Relaxed structures: Pm-3m Ti3AlN(100) on R-3m TlBiS2(0001)

5 cells of Ti3AlN(100) on 6 of TlBiS2(0001), with [010] along [11-20]; the film is strained by +3.7% and −0.2% in the plane and −1.5% along its normal. The learned potential PET-MAD placed the film on the substrate, for up to three pairs of terminations. DFT then relaxed up to 6 Å on each side of the interface, with the rest of the substrate held and the rest of the film rigid, and the same atoms of each slab alone.

The interface (15 Al, 18 Bi, 15 N, 36 S, 45 Ti and 18 Tl atoms), relaxed in r2SCAN+rVV10:
147
Lattice="-2.0503 3.5511 0 -18.4523 -10.6534 0 0 0 48" pbc="T T F"
Tl -16.456 -7.135 7.046
Tl -10.306 -3.583 7.046
Tl -4.155 -0.032 7.046
S -14.422 -8.324 8.887
S -18.399 -8.249 8.941
S -8.271 -4.772 8.887
S -12.248 -4.698 8.941
S -2.12 -1.221 8.887
S -6.098 -1.146 8.941
Bi -16.421 -9.475 10.474
Bi -14.365 -5.92 10.483
Bi -10.27 -5.924 10.474
Bi -8.215 -2.369 10.483
Bi -4.119 -2.373 10.474
Bi -2.064 1.182 10.483
S -12.368 -7.137 12.028
S -6.217 -3.586 12.028
S -0.066 -0.035 12.028
S -16.337 -7.059 12.066
S -10.186 -3.508 12.066
S -4.035 0.043 12.066
Tl -18.452 -8.286 14.162
Tl -14.352 -8.286 14.162
Tl -12.302 -4.735 14.162
Tl -8.201 -4.735 14.162
Tl -6.151 -1.184 14.162
Tl -2.05 -1.184 14.162
S -16.402 -9.47 16.268
S -14.352 -5.919 16.268
S -10.251 -5.919 16.268
S -8.201 -2.367 16.268
S -4.101 -2.367 16.268
S -2.05 1.184 16.268
Bi -16.402 -7.102 17.838
Bi -12.302 -7.102 17.838
Bi -10.251 -3.551 17.838
Bi -6.151 -3.551 17.838
Bi -4.101 0 17.838
Bi 0 0 17.838
S -18.452 -8.286 19.407
S -14.352 -8.286 19.407
S -12.302 -4.735 19.407
S -8.201 -4.735 19.407
S -6.151 -1.184 19.407
S -2.05 -1.184 19.407
Tl -16.402 -9.47 21.513
Tl -14.352 -5.919 21.513
Tl -10.251 -5.919 21.513
Tl -8.201 -2.367 21.513
Tl -4.101 -2.367 21.513
Tl -2.05 1.184 21.513
S -6.145 -3.547 23.31
S -18.324 -10.579 23.363
S -10.658 -3.786 23.691
S -16.363 -7.08 24.026
S -12.477 -7.204 24.06
S -3.672 0.249 24.329
Bi -6.065 -1.133 24.773
Bi -18.51 -8.319 24.952
Bi -8.312 -4.799 25.025
Bi -12.346 -4.759 25.476
Bi -14.451 -8.343 25.77
Bi -2.216 -1.278 26.18
S -8.188 -2.361 26.38
S -4.449 -2.568 26.53
S -16.733 -9.66 26.691
S -10.041 -5.797 26.799
S -14.758 -6.154 27.708
S -3.368 0.425 28.237
Tl -9.592 -3.169 28.473
Tl -16.965 -7.427 28.568
Tl -5.761 -0.957 28.641
Ti -14.603 -6.061 30.632
Ti -3.455 0.375 30.689
Ti -18.323 -8.208 30.828
Al -11.701 -6.753 30.821
Ti -10.904 -3.925 30.791
Ti -7.257 -1.82 30.823
Al -15.459 -8.923 30.9
Al -8.041 -4.64 30.897
Al -4.38 -2.526 30.93
Al -0.622 -0.356 30.906
Ti -13.575 -7.834 32.726
N -14.592 -6.054 32.666
N -3.512 0.343 32.716
N -18.285 -8.187 32.783
Ti -9.89 -5.708 32.829
Ti -12.76 -4.997 32.803
N -10.913 -3.93 32.756
N -7.223 -1.8 32.778
Ti -2.501 -1.441 32.777
Ti -17.256 -9.96 32.873
Ti -16.43 -7.116 32.852
Ti -6.211 -3.583 32.873
Ti -9.072 -2.868 32.911
Ti -5.363 -0.726 32.855
Ti -1.679 1.401 32.876
Ti -14.578 -6.047 34.743
Al -15.394 -8.885 34.792
Ti -18.273 -8.18 34.8
Al -11.736 -6.773 34.777
Al -8.04 -4.639 34.818
Ti -10.931 -3.941 34.789
Al -4.331 -2.498 34.797
Ti -7.205 -1.79 34.798
Al -0.657 -0.377 34.804
Ti -3.523 0.336 34.77
Ti -17.258 -9.959 36.796
N -18.281 -8.182 36.807
Ti -13.567 -7.828 36.796
Ti -16.436 -7.121 36.796
N -14.59 -6.051 36.807
Ti -9.877 -5.697 36.796
Ti -12.745 -4.99 36.796
N -10.9 -3.921 36.807
Ti -6.186 -3.566 36.796
Ti -9.055 -2.86 36.796
N -7.209 -1.79 36.807
Ti -2.496 -1.436 36.796
Ti -5.364 -0.729 36.796
N -3.519 0.34 36.807
Ti -1.674 1.402 36.796
Al -15.41 -8.896 38.825
Ti -18.284 -8.184 38.818
Al -11.719 -6.765 38.825
Ti -14.593 -6.054 38.818
Al -8.029 -4.634 38.825
Ti -10.903 -3.923 38.818
Al -4.338 -2.504 38.825
Ti -7.212 -1.792 38.818
Al -0.648 -0.373 38.825
Ti -3.522 0.339 38.818
Ti -16.437 -7.122 40.647
Ti -19.307 -6.413 40.648
Ti -12.747 -4.991 40.647
Ti -15.616 -4.282 40.648
Ti -9.056 -2.86 40.647
Ti -11.926 -2.151 40.648
Ti -5.366 -0.73 40.647
Ti -8.235 -0.021 40.648
Ti -1.675 1.401 40.647
Ti -4.545 2.11 40.648
N -18.28 -8.188 40.974
N -14.59 -6.057 40.974
N -10.899 -3.926 40.974
N -7.209 -1.796 40.974
N -3.518 0.335 40.974

The strained slab of Pm-3m Ti3AlN(100) alone (15 Al, 15 N and 45 Ti atoms), relaxed in r2SCAN+rVV10:
75
Lattice="-2.0503 3.5511 0 -18.4523 -10.6534 0 0 0 24" pbc="T T F"
Ti -18.284 -8.186 6.899
Ti -14.594 -6.056 6.899
Ti -10.903 -3.925 6.899
Ti -7.213 -1.794 6.899
Ti -3.523 0.336 6.899
Al -15.414 -8.896 6.953
Al -11.723 -6.765 6.953
Al -8.033 -4.634 6.953
Al -4.343 -2.504 6.953
Al -0.652 -0.373 6.953
Ti -17.259 -9.961 8.927
N -18.284 -8.185 8.864
Ti -13.569 -7.83 8.927
N -14.594 -6.054 8.864
Ti -9.878 -5.7 8.927
N -10.903 -3.924 8.864
Ti -6.188 -3.569 8.927
N -7.213 -1.793 8.864
Ti -2.498 -1.438 8.927
N -3.522 0.338 8.864
Ti -16.439 -7.12 8.968
Ti -12.748 -4.99 8.967
Ti -9.058 -2.859 8.967
Ti -5.367 -0.728 8.968
Ti -1.677 1.402 8.967
Al -15.414 -8.896 10.912
Ti -18.285 -8.186 10.895
Al -11.723 -6.765 10.912
Ti -14.594 -6.055 10.895
Al -8.033 -4.634 10.912
Ti -10.904 -3.924 10.895
Al -4.342 -2.503 10.912
Ti -7.213 -1.794 10.895
Al -0.652 -0.373 10.912
Ti -3.523 0.337 10.895
Ti -17.261 -9.959 12.909
N -18.284 -8.183 12.92
Ti -13.571 -7.829 12.909
Ti -16.439 -7.122 12.909
N -14.594 -6.052 12.92
Ti -9.88 -5.698 12.909
Ti -12.748 -4.991 12.909
N -10.903 -3.922 12.92
Ti -6.19 -3.567 12.909
Ti -9.058 -2.861 12.909
N -7.213 -1.791 12.92
Ti -2.499 -1.437 12.909
Ti -5.367 -0.73 12.909
N -3.522 0.34 12.92
Ti -1.677 1.401 12.909
Al -15.413 -8.896 14.939
Ti -18.287 -8.185 14.931
Al -11.723 -6.766 14.939
Ti -14.596 -6.054 14.931
Al -8.032 -4.635 14.939
Ti -10.906 -3.924 14.931
Al -4.342 -2.505 14.939
Ti -7.215 -1.793 14.931
Al -0.651 -0.374 14.939
Ti -3.525 0.338 14.931
Ti -17.26 -9.965 16.761
Ti -13.569 -7.834 16.761
Ti -16.441 -7.122 16.76
Ti -9.879 -5.703 16.761
Ti -12.75 -4.992 16.76
Ti -6.188 -3.573 16.761
Ti -9.06 -2.861 16.76
Ti -2.498 -1.442 16.761
Ti -5.369 -0.73 16.76
Ti -1.679 1.4 16.76
N -18.284 -8.189 17.088
N -14.593 -6.058 17.088
N -10.903 -3.927 17.088
N -7.212 -1.797 17.088
N -3.522 0.334 17.088

The interface (15 Al, 18 Bi, 15 N, 36 S, 45 Ti and 18 Tl atoms), relaxed in r2SCAN+rVV10:
147
Lattice="-2.0503 3.5511 0 -18.4523 -10.6534 0 0 0 48" pbc="T T F"
Tl -16.456 -7.135 7.083
Tl -10.306 -3.583 7.083
Tl -4.155 -0.032 7.083
S -14.422 -8.324 8.925
S -8.271 -4.772 8.925
S -2.12 -1.221 8.925
S -18.399 -8.249 8.979
S -12.248 -4.698 8.979
S -6.098 -1.146 8.979
Bi -16.421 -9.475 10.512
Bi -14.365 -5.92 10.52
Bi -10.27 -5.924 10.512
Bi -8.215 -2.369 10.52
Bi -4.119 -2.373 10.512
Bi -2.064 1.182 10.52
S -16.337 -7.059 12.104
S -12.368 -7.137 12.066
S -6.217 -3.586 12.066
S -10.186 -3.508 12.104
S -4.035 0.043 12.104
S -0.066 -0.035 12.066
Tl -18.452 -8.286 14.2
Tl -14.352 -8.286 14.2
Tl -12.302 -4.735 14.2
Tl -8.201 -4.735 14.2
Tl -6.151 -1.184 14.2
Tl -2.05 -1.184 14.2
S -16.402 -9.47 16.306
S -14.352 -5.919 16.306
S -10.251 -5.919 16.306
S -8.201 -2.367 16.306
S -4.101 -2.367 16.306
S -2.05 1.184 16.306
Bi -16.402 -7.102 17.875
Bi -12.302 -7.102 17.875
Bi -10.251 -3.551 17.875
Bi -6.151 -3.551 17.875
Bi -4.101 0 17.875
Bi 0 0 17.875
S -18.452 -8.286 19.445
S -14.352 -8.286 19.445
S -12.302 -4.735 19.445
S -8.201 -4.735 19.445
S -6.151 -1.184 19.445
S -2.05 -1.184 19.445
Tl -16.402 -9.47 21.551
Tl -14.352 -5.919 21.551
Tl -10.251 -5.919 21.551
Tl -8.201 -2.367 21.551
Tl -4.101 -2.367 21.551
Tl -2.05 1.184 21.551
S -18.397 -10.618 23.617
S -4.174 -0.039 23.612
S -16.408 -7.104 23.665
S -14.33 -3.543 23.677
S -10.244 -3.545 23.658
S -6.143 -3.542 23.677
Bi -18.443 -8.278 25.156
Bi -6.173 -1.193 25.206
Bi -2.048 -1.177 25.165
Bi -14.285 -8.245 25.259
Bi -12.313 -4.738 25.251
Bi -8.197 -4.732 25.254
S -4.047 -2.329 26.734
S -2.085 1.167 26.688
S -16.417 -9.473 26.817
S -14.315 -5.895 26.776
S -12.284 -2.364 26.845
S -8.236 -2.385 26.843
Tl -16.465 -7.133 28.428
Tl -4.021 0.055 28.389
Tl -10.2 -3.522 28.492
N -18.142 -10.446 30.797
N -14.423 -8.301 30.846
N -10.771 -6.19 30.802
N -7.024 -4.024 30.775
N -3.359 -1.912 30.896
Ti -16.312 -9.389 31.127
Ti -19.156 -8.664 31.133
Ti -12.58 -7.234 31.107
Ti -15.479 -6.542 31.075
Ti -8.887 -5.098 31.089
Ti -11.757 -4.392 31.076
Ti -5.223 -2.985 31.109
Ti -8.064 -2.257 31.089
Ti -4.378 -0.132 31.126
Ti -1.492 -0.832 31.159
Al -13.609 -5.461 32.939
Ti -7.065 -4.048 32.95
Al -9.917 -3.328 32.926
Ti -18.11 -10.427 32.97
Ti -14.447 -8.312 32.973
Al -17.308 -7.596 32.952
Ti -10.715 -6.156 32.955
Ti -3.369 -1.916 32.999
Al -6.243 -1.207 32.953
Al -2.533 0.934 32.976
N -18.12 -10.432 34.982
Ti -16.274 -9.367 34.987
Ti -19.145 -8.656 34.973
N -14.429 -8.3 34.981
Ti -12.584 -7.236 34.968
Ti -15.459 -6.527 34.981
N -10.742 -6.171 34.974
Ti -8.897 -5.106 34.97
Ti -11.76 -4.391 34.968
N -7.055 -4.042 34.972
Ti -5.211 -2.978 34.994
Ti -8.08 -2.267 34.968
N -3.363 -1.911 34.992
Ti -1.515 -0.845 34.984
Ti -4.391 -0.137 34.989
Ti -18.123 -10.432 37
Ti -14.432 -8.302 37
Al -17.303 -7.593 36.981
Ti -10.742 -6.171 37
Al -13.612 -5.462 36.981
Ti -7.051 -4.04 37
Al -9.922 -3.331 36.981
Ti -3.361 -1.909 37
Al -6.231 -1.201 36.981
Al -2.541 0.93 36.981
N -18.124 -10.432 39.023
Ti -16.279 -9.371 38.981
Ti -19.147 -8.654 39.011
N -14.434 -8.301 39.023
Ti -12.588 -7.24 38.981
Ti -15.457 -6.524 39.011
N -10.743 -6.171 39.023
Ti -8.898 -5.109 38.981
Ti -11.766 -4.393 39.011
N -7.053 -4.04 39.023
Ti -5.207 -2.978 38.981
Ti -8.076 -2.262 39.011
N -3.363 -1.909 39.023
Ti -1.517 -0.848 38.981
Ti -4.385 -0.132 39.011
Al -17.3 -7.59 40.914
Al -13.61 -5.46 40.914
Al -9.919 -3.329 40.914
Al -6.229 -1.198 40.914
Al -2.538 0.932 40.914
Ti -18.12 -10.433 40.992
Ti -14.43 -8.302 40.992
Ti -10.739 -6.172 40.992
Ti -7.049 -4.041 40.992
Ti -3.358 -1.91 40.992

The strained slab of Pm-3m Ti3AlN(100) alone (15 Al, 15 N and 45 Ti atoms), relaxed in r2SCAN+rVV10:
75
Lattice="-2.0503 3.5511 0 -18.4523 -10.6534 0 0 0 24" pbc="T T F"
N -18.119 -10.431 6.908
N -14.428 -8.3 6.908
N -10.738 -6.17 6.908
N -7.048 -4.039 6.908
N -3.357 -1.908 6.908
Ti -16.275 -9.365 7.228
Ti -19.144 -8.655 7.22
Ti -12.584 -7.234 7.228
Ti -15.454 -6.525 7.22
Ti -8.894 -5.103 7.228
Ti -11.764 -4.394 7.22
Ti -5.203 -2.973 7.228
Ti -8.073 -2.263 7.22
Ti -1.513 -0.842 7.228
Ti -4.383 -0.133 7.22
Al -17.3 -7.589 9.049
Al -13.609 -5.458 9.049
Al -9.919 -3.328 9.049
Al -6.228 -1.197 9.049
Al -2.538 0.934 9.049
Ti -18.12 -10.43 9.066
Ti -14.43 -8.299 9.066
Ti -10.739 -6.169 9.066
Ti -7.048 -4.038 9.066
Ti -3.358 -1.907 9.066
N -18.12 -10.428 11.072
Ti -16.274 -9.364 11.089
Ti -19.146 -8.653 11.074
N -14.43 -8.297 11.072
Ti -12.583 -7.234 11.089
Ti -15.455 -6.522 11.074
N -10.739 -6.166 11.072
Ti -8.893 -5.103 11.089
Ti -11.765 -4.391 11.074
N -7.049 -4.036 11.072
Ti -5.202 -2.972 11.089
Ti -8.074 -2.261 11.074
N -3.358 -1.905 11.072
Ti -1.512 -0.842 11.089
Ti -4.384 -0.13 11.074
Ti -18.119 -10.428 13.095
Ti -14.429 -8.298 13.095
Al -17.299 -7.589 13.076
Ti -10.739 -6.167 13.095
Al -13.609 -5.458 13.076
Ti -7.048 -4.036 13.095
Al -9.919 -3.327 13.076
Ti -3.358 -1.905 13.095
Al -6.228 -1.197 13.076
Al -2.538 0.934 13.076
N -18.121 -10.428 15.118
Ti -16.276 -9.367 15.076
Ti -19.144 -8.65 15.106
N -14.431 -8.297 15.118
Ti -12.585 -7.236 15.076
Ti -15.454 -6.52 15.106
N -10.74 -6.167 15.118
Ti -8.895 -5.105 15.076
Ti -11.763 -4.389 15.106
N -7.05 -4.036 15.118
Ti -5.204 -2.974 15.076
Ti -8.073 -2.258 15.106
N -3.359 -1.905 15.118
Ti -1.514 -0.844 15.076
Ti -4.382 -0.128 15.106
Al -17.297 -7.586 17.009
Al -13.607 -5.456 17.009
Al -9.916 -3.325 17.009
Al -6.226 -1.194 17.009
Al -2.535 0.936 17.009
Ti -18.117 -10.429 17.087
Ti -14.427 -8.298 17.087
Ti -10.736 -6.168 17.087
Ti -7.046 -4.037 17.087
Ti -3.355 -1.906 17.087
